Relaxed structures from a DFT study of gaseous BCl3(OH2); name: aquatrichloroboron

They can include metastable forms and fragments. An ion may have rearranged or come apart. Learned potentials proposed many of the starting structures.

The neutral form of BCl3(OH2) (1 B, 3 Cl, 2 H and 1 O atoms, singlet), relaxed in ωB97X-D3(BJ):
7
pbc="F F F"
B -0.502 0.141 -0.381
Cl -1.172 -1.391 -1.047
Cl 0.012 1.383 -1.579
Cl -1.426 0.807 1.038
O 0.95 -0.35 0.288
H 1.374 0.417 0.703
H 0.764 -1.007 0.978

The cation of BCl3(OH2) (1 B, 3 Cl, 2 H and 1 O atoms, charge +1, doublet), relaxed in ωB97X-D3(BJ):
7
pbc="F F F"
B -0.452 0.008 -0.322
Cl -1.138 -1.483 -0.891
Cl -0.216 1.44 -1.478
Cl -1.468 1.167 0.719
O 0.895 -0.285 0.374
H 1.317 0.361 0.966
H 1.061 -1.208 0.634

The anion of BCl3(OH2) (1 B, 3 Cl, 2 H and 1 O atoms, charge -1, doublet), relaxed in ωB97X-D3(BJ):
7
pbc="F F F"
B 0.146 -0.226 -0.479
Cl 0.265 -1.656 -1.737
Cl 1.52 0.99 -0.804
Cl -1.532 0.627 -0.802
O 0.238 -0.695 0.852
H -0.156 2.273 1.96
H -0.48 -1.313 1.01
